Relaxed crystal structures

RbPbAt3 (R3c), relaxed in r2SCAN+rVV10:
{"group": "R3c", "cell": {"a": 9.015, "c": 21.312}, "sites": [["Rb", "6a", 0, 0, 0], ["Pb", "6a", 0, 0, 0.275], ["At", "18b", 0.0093, 0.4095, 0.0309]]}

NaPbAt3 (Imm2), relaxed in r2SCAN+rVV10:
{"group": "Imm2", "cell": {"a": 4.63, "b": 6.581, "c": 13.715}, "sites": [["Na", "2a", 0, 0, 0.328], ["Pb", "2a", 0, 0, -0.015], ["At", "2b", 0, 0.5, 0.9936], ["At", "2b", 0, 0.5, 0.3144], ["At", "2b", 0, 0.5, 0.6576]]}

FrPbF3 (R3m), relaxed in r2SCAN+rVV10:
{"group": "R3m", "cell": {"a": 6.87, "c": 8.153}, "sites": [["Fr", "3a", 0, 0, 0], ["Pb", "3a", 0, 0, 0.4945], ["F", "9b", 0.5163, 0.4837, 0.0119]]}

RbPbF3 (Amm2), relaxed in r2SCAN+rVV10:
{"group": "Amm2", "cell": {"a": 4.764, "b": 7.238, "c": 5.934}, "sites": [["Rb", "2a", 0, 0, 0], ["Pb", "2b", 0.5, 0, 0.5031], ["F", "2a", 0, 0, 0.4688], ["F", "4e", 0.5, 0.1873, 0.1905]]}

FrPbAt3 (R-3c), relaxed in r2SCAN+rVV10:
{"group": "R-3c", "cell": {"a": 9.174, "c": 21.338}, "sites": [["Fr", "6a", 0, 0, 0.25], ["Pb", "6b", 0, 0, 0], ["At", "18e", 0.4376, 0, 0.25]]}

LiPbAt3 (P3m1), relaxed in r2SCAN+rVV10:
{"group": "P3m1", "cell": {"a": 4.653, "c": 10.993}, "sites": [["Li", "1c", "2/3", "1/3", 0.452], ["Pb", "1a", 0, 0, -0.0053], ["At", "1b", "1/3", "2/3", 0.8216], ["At", "1c", "2/3", "1/3", 0.1751], ["At", "1a", 0, 0, 0.5155]]}

CsPbF3 (Ima2), relaxed in r2SCAN+rVV10:
{"group": "Ima2", "cell": {"a": 4.88, "b": 13.803, "c": 6.224}, "sites": [["Cs", "4b", 0.75, 0.1438, 0.975], ["Pb", "4b", 0.25, 0.114, 0.4826], ["F", "4b", 0.25, 0.058, 0.8097], ["F", "4b", 0.25, 0.2491, 0.6689], ["F", "4b", 0.75, 0.1301, 0.4849]]}
